Relaxed structures from a DFT study of these cases:
- Rh (Fm-3m)
- pseudomorphic Rh on Mo(100)

They can include metastable forms and reference structures, such as a clean host or a free molecule. Learned potentials proposed many of the starting structures, and made any amorphous part.

Whole layers (Mo10Rh, net moment 1.1 μB), relaxed in r2SCAN+rVV10 with the first 2 atoms held:
11
Lattice="3.1433 0 0 0 3.1433 0 0 0 36.1" pbc="T T F"
Mo 0 0 2
Mo 1.572 1.572 3.572
Mo 0 0 5.118
Mo 1.572 1.572 6.707
Mo 0 0 8.268
Mo 1.572 1.572 9.847
Mo 0 0 11.4
Mo 1.572 1.572 13.005
Mo 0 0 14.556
Mo 1.572 1.572 16.131
Rh 0 0 17.394

Whole layers (Mo10Rh), relaxed in PBEsol with the first 2 atoms held:
11
Lattice="3.1296 0 0 0 3.1296 0 0 0 35.9426" pbc="T T F"
Mo 0 0 1.991
Mo 1.565 1.565 3.556
Mo 0 0 5.092
Mo 1.565 1.565 6.677
Mo 0 0 8.227
Mo 1.565 1.565 9.8
Mo 0 0 11.341
Mo 1.565 1.565 12.948
Mo 0 0 14.485
Mo 1.565 1.565 16.05
Rh 0 0 17.316

Whole layers (Mo10Rh), relaxed in rev-vdW-DF2 with the first 2 atoms held:
11
Lattice="3.1486 0 0 0 3.1486 0 0 0 36.161" pbc="T T F"
Mo 0 0 2.003
Mo 1.574 1.574 3.578
Mo 0 0 5.126
Mo 1.574 1.574 6.719
Mo 3.148 3.148 8.28
Mo 1.574 1.574 9.861
Mo 3.148 3.148 11.412
Mo 1.574 1.574 13.027
Mo 0 0 14.575
Mo 1.574 1.574 16.145
Rh 0 0 17.434

Whole layers (Mo10Rh), relaxed in RPBE with the first 2 atoms held:
11
Lattice="3.1749 0 0 0 3.1749 0 0 0 36.4628" pbc="T T F"
Mo 0 0 2.02
Mo 1.587 1.587 3.608
Mo 3.174 3.174 5.17
Mo 1.587 1.587 6.774
Mo 3.174 3.174 8.348
Mo 1.587 1.587 9.944
Mo 3.174 3.174 11.508
Mo 1.587 1.587 13.134
Mo 3.174 3.174 14.696
Mo 1.587 1.587 16.277
Rh 3.174 3.174 17.585

Whole layers (Mo10Rh2, net moment 0.6 μB), relaxed in r2SCAN+rVV10 with the first 2 atoms held:
12
Lattice="3.1433 0 0 0 3.1433 0 0 0 36.1" pbc="T T F"
Mo 0 0 2
Mo 1.572 1.572 3.572
Mo 0 0 5.119
Mo 1.571 1.571 6.706
Mo 3.143 3.143 8.271
Mo 1.571 1.571 9.852
Mo 3.142 3.142 11.406
Mo 1.57 1.57 13.005
Mo 3.142 3.142 14.555
Mo 1.57 1.57 16.169
Rh 3.142 3.142 17.402
Rh 1.57 1.57 18.783

Whole layers (Mo10Rh2), relaxed in PBEsol with the first 2 atoms held:
12
Lattice="3.1296 0 0 0 3.1296 0 0 0 35.9426" pbc="T T F"
Mo 0 0 1.991
Mo 1.565 1.565 3.556
Mo 0 0 5.095
Mo 1.565 1.565 6.673
Mo 0 0 8.231
Mo 1.565 1.565 9.803
Mo 0.001 0.001 11.35
Mo 1.565 1.565 12.943
Mo 0.001 0.001 14.487
Mo 1.565 1.565 16.092
Rh 0.001 0.001 17.329
Rh 1.566 1.566 18.7

Whole layers (Mo10Rh2), relaxed in rev-vdW-DF2 with the first 2 atoms held:
12
Lattice="3.1486 0 0 0 3.1486 0 0 0 36.161" pbc="T T F"
Mo 0 0 2.003
Mo 1.574 1.574 3.578
Mo 0 0 5.128
Mo 1.575 1.575 6.716
Mo 0 0 8.282
Mo 1.575 1.575 9.863
Mo 0 0 11.42
Mo 1.575 1.575 13.023
Mo 0 0 14.575
Mo 1.575 1.575 16.19
Rh 0 0 17.432
Rh 1.575 1.575 18.83

Whole layers (Mo10Rh2), relaxed in RPBE with the first 2 atoms held:
12
Lattice="3.1749 0 0 0 3.1749 0 0 0 36.4628" pbc="T T F"
Mo 0 0 2.02
Mo 1.587 1.587 3.608
Mo 0 0 5.172
Mo 1.588 1.588 6.771
Mo 0 0 8.351
Mo 1.586 1.586 9.946
Mo 3.173 3.173 11.515
Mo 1.584 1.584 13.132
Mo 3.172 3.172 14.694
Mo 1.584 1.584 16.33
Rh 3.172 3.172 17.571
Rh 1.584 1.584 18.999

Whole layers (Mo10Rh3, net moment 0.7 μB), relaxed in r2SCAN+rVV10 with the first 2 atoms held:
13
Lattice="3.1433 0 0 0 3.1433 0 0 0 36.1" pbc="T T F"
Mo 0 0 2
Mo 1.572 1.572 3.572
Mo 3.143 3.143 5.123
Mo 1.571 1.571 6.704
Mo 3.142 3.142 8.275
Mo 1.569 1.569 9.848
Mo 3.141 3.141 11.408
Mo 1.569 1.569 12.997
Mo 3.14 3.14 14.561
Mo 1.568 1.568 16.149
Rh 3.14 3.14 17.418
Rh 1.568 1.568 18.919
Rh 3.14 3.14 20.223

Whole layers (Mo10Rh3), relaxed in PBEsol with the first 2 atoms held:
13
Lattice="3.1296 0 0 0 3.1296 0 0 0 35.9426" pbc="T T F"
Mo 0 0 1.991
Mo 1.565 1.565 3.556
Mo 0 0 5.098
Mo 1.566 1.566 6.671
Mo 0.001 0.001 8.235
Mo 1.566 1.566 9.798
Mo 0.002 0.002 11.353
Mo 1.567 1.567 12.934
Mo 0.003 0.003 14.496
Mo 1.568 1.568 16.064
Rh 0.003 0.003 17.362
Rh 1.568 1.568 18.824
Rh 0.003 0.003 20.081

Whole layers (Mo10Rh3), relaxed in rev-vdW-DF2 with the first 2 atoms held:
13
Lattice="3.1486 0 0 0 3.1486 0 0 0 36.161" pbc="T T F"
Mo 0 0 2.003
Mo 1.574 1.574 3.578
Mo 0.002 0.002 5.132
Mo 1.577 1.577 6.713
Mo 0.005 0.005 8.287
Mo 1.58 1.58 9.858
Mo 0.007 0.007 11.424
Mo 1.583 1.583 13.015
Mo 0.009 0.009 14.585
Mo 1.585 1.585 16.166
Rh 0.01 0.01 17.46
Rh 1.585 1.585 18.957
Rh 0.011 0.011 20.229

Whole layers (Mo10Rh3), relaxed in RPBE with the first 2 atoms held:
13
Lattice="3.1749 0 0 0 3.1749 0 0 0 36.4628" pbc="T T F"
Mo 0 0 2.02
Mo 1.587 1.587 3.608
Mo 3.173 3.173 5.175
Mo 1.585 1.585 6.77
Mo 3.171 3.171 8.354
Mo 1.582 1.582 9.942
Mo 3.169 3.169 11.518
Mo 1.58 1.58 13.125
Mo 3.167 3.167 14.703
Mo 1.579 1.579 16.304
Rh 3.167 3.167 17.596
Rh 1.579 1.579 19.147
Rh 3.167 3.167 20.427

Whole layers (Mo10Rh, net moment 0.9 μB), relaxed in r2SCAN+rVV10 with the first 2 atoms held:
11
Lattice="3.1433 0 0 0 3.1433 0 0 0 36.1" pbc="T T F"
Mo 0 0 2
Mo 1.572 1.572 3.572
Mo 0 0 5.117
Mo 1.571 1.571 6.704
Mo 0 0 8.268
Mo 1.571 1.571 9.852
Mo 0 0 11.402
Mo 1.572 1.572 13.01
Mo 0 0 14.495
Rh 1.572 1.572 16.131
Mo 0 0 17.27

Whole layers (Mo10Rh), relaxed in PBEsol with the first 2 atoms held:
11
Lattice="3.1296 0 0 0 3.1296 0 0 0 35.9426" pbc="T T F"
Mo 0 0 1.991
Mo 1.565 1.565 3.556
Mo 0 0 5.094
Mo 1.565 1.565 6.673
Mo 0 0 8.228
Mo 1.565 1.565 9.802
Mo 0 0 11.349
Mo 1.565 1.565 12.948
Mo 0 0 14.42
Rh 1.565 1.565 16.064
Mo 0 0 17.24

Whole layers (Mo10Rh), relaxed in rev-vdW-DF2 with the first 2 atoms held:
11
Lattice="3.1486 0 0 0 3.1486 0 0 0 36.161" pbc="T T F"
Mo 0 0 2.003
Mo 1.574 1.574 3.578
Mo 0 0 5.126
Mo 1.575 1.575 6.716
Mo 0.001 0.001 8.279
Mo 1.576 1.576 9.863
Mo 0.002 0.002 11.417
Mo 1.577 1.577 13.03
Mo 0.003 0.003 14.504
Rh 1.577 1.577 16.171
Mo 0.003 0.003 17.36

Whole layers (Mo10Rh), relaxed in RPBE with the first 2 atoms held:
11
Lattice="3.1749 0 0 0 3.1749 0 0 0 36.4628" pbc="T T F"
Mo 0 0 2.02
Mo 1.587 1.587 3.608
Mo 0 0 5.171
Mo 1.588 1.588 6.772
Mo 0.001 0.001 8.348
Mo 1.588 1.588 9.948
Mo 0.001 0.001 11.512
Mo 1.588 1.588 13.14
Mo 0 0 14.626
Rh 1.588 1.588 16.321
Mo 0 0 17.506
